Relaxed crystal structures

CoTi2O5 (Cmcm), relaxed in PBEsol:
{"group": "Cmcm", "cell": {"a": 3.722, "b": 9.614, "c": 9.98}, "sites": [["Co", "4c", 0, 0.1919, 0.25], ["Ti", "8f", 0, 0.1345, 0.5673], ["O", "4c", 0, 0.7794, 0.25], ["O", "8f", 0, 0.0477, 0.114], ["O", "8f", 0, 0.3147, 0.0615]]}
